Relaxed surfaces of Ba2HfS4 (I4/mmm)

Miller indices refer to the conventional cell with roughly a = 5.0 Å, c = 15.8 Å. A slab's termination, or an adsorbate's site, needn't be the most stable one. Unless it was free, the lattice is the bulk crystal's, which may come from another functional.

A (001) slab (4 Ba, 2 Hf and 8 S atoms), relaxed in r2SCAN:
14
Lattice="4.9467 0 0 0 4.9467 0 0 0 28.8241" pbc="T T F"
S 0 0 7.881
Ba 2.473 2.473 8.297
Hf 0 0 10.397
S 2.473 0 10.456
S 0 2.473 10.456
Ba 2.473 2.473 12.744
S 0 0 13.007
S 2.473 2.473 15.817
Ba 0 0 16.08
S 2.473 0 18.368
S 0 2.473 18.368
Hf 2.473 2.473 18.428
Ba 0 0 20.527
S 2.473 2.473 20.943

A (110) slab (8 Ba, 4 Hf and 16 S atoms), relaxed in r2SCAN:
28
Lattice="6.9957 0 0 -3.4978 7.9006 0 0 0 29.7914" pbc="T T F"
S 2.15 0 8.17
Hf 0.31 0 9.644
S -0.188 2.459 9.708
S 3.31 5.442 9.708
Ba 3.421 2.338 9.861
Ba -0.076 5.563 9.861
S 5.077 0 11.177
S 1.593 0 11.64
Hf 3.623 0 13.117
Ba -0.034 2.248 13.17
S 3.471 2.568 13.163
S -0.026 5.333 13.163
Ba 3.464 5.652 13.17
S 5.386 0 14.79
S 1.888 0 15.001
Ba 3.464 2.248 16.622
S -0.026 2.568 16.629
S 3.471 5.333 16.629
Ba -0.034 5.652 16.622
Hf 0.125 0 16.674
S 5.091 0 18.152
S 1.579 0 18.614
Ba -0.076 2.338 19.93
Ba 3.421 5.563 19.93
Hf 3.808 0 20.147
S 3.31 2.459 20.084
S -0.188 5.442 20.084
S 5.648 0 21.622

A (100) slab (10 Ba, 5 Hf and 20 S atoms), relaxed in r2SCAN:
35
Lattice="4.9467 0 0 0 15.8012 0 0 0 25.6934" pbc="T T F"
S 2.473 0 7.629
S 2.473 7.901 7.775
Hf 0 0 8.012
S 0 2.534 8.152
S 0 13.267 8.152
Ba 0 5.571 8.27
Ba 0 10.23 8.27
Ba 2.473 2.206 10.305
Hf 2.473 7.901 10.268
Ba 2.473 13.595 10.305
S 0 0 10.388
S 2.473 5.339 10.355
S 0 7.901 10.432
S 2.473 10.462 10.355
Hf 0 0 12.847
S 2.473 0 12.847
S 0 2.57 12.847
Ba 0 5.659 12.847
S 2.473 7.901 12.847
Ba 0 10.142 12.847
S 0 13.232 12.847
S 0 0 15.305
S 2.473 5.339 15.338
S 0 7.901 15.261
S 2.473 10.462 15.338
Ba 2.473 2.206 15.388
Hf 2.473 7.901 15.425
Ba 2.473 13.595 15.388
Ba 0 5.571 17.423
Ba 0 10.23 17.423
S 0 2.534 17.541
S 0 13.267 17.541
Hf 0 0 17.681
S 2.473 7.901 17.918
S 2.473 0 18.064
